Relaxed structures: Cu10Sn3 with Zn on 4 of 20 Cu sites and Ga on 1 of 6 Sn sites

The cell and atoms relaxed within their starting symmetry. The learned potential PET-MAD chose the sites of any additives.

The crystal (Cu16GaSn5Zn4), relaxed in r2SCAN:
26
Lattice="7.3095 -0.0231 -0.0251 -3.6748 6.3447 -0.0173 -0.0267 -0.0365 7.9294" pbc="T T T"
Zn -0.021 4.198 0.363
Cu 4.87 0.225 0.52
Cu 4.751 4.066 0.506
Cu 1.365 2.07 0.557
Cu 3.75 2.121 1.741
Ga -1.034 2.102 1.837
Sn 2.39 4.402 1.838
Sn -1.336 6.235 1.854
Cu 4.883 0.201 3.098
Cu 1.271 2.079 3.107
Cu 4.791 4.052 3.115
Cu -0.017 4.214 3.148
Zn -3.677 6.32 3.785
Zn 3.588 2.071 4.227
Cu -1.109 2.211 4.37
Cu 2.187 4.236 4.495
Cu -1.205 6.079 4.504
Cu -0.062 4.143 5.743
Sn 4.965 0.099 5.785
Sn 1.214 1.855 5.81
Sn 4.623 4.196 5.787
Cu 2.218 4.228 7.103
Cu -1.219 6.118 7.117
Cu 3.587 2.061 7.159
Cu -1.156 2.17 7.215
Zn -0.023 -0.023 7.897
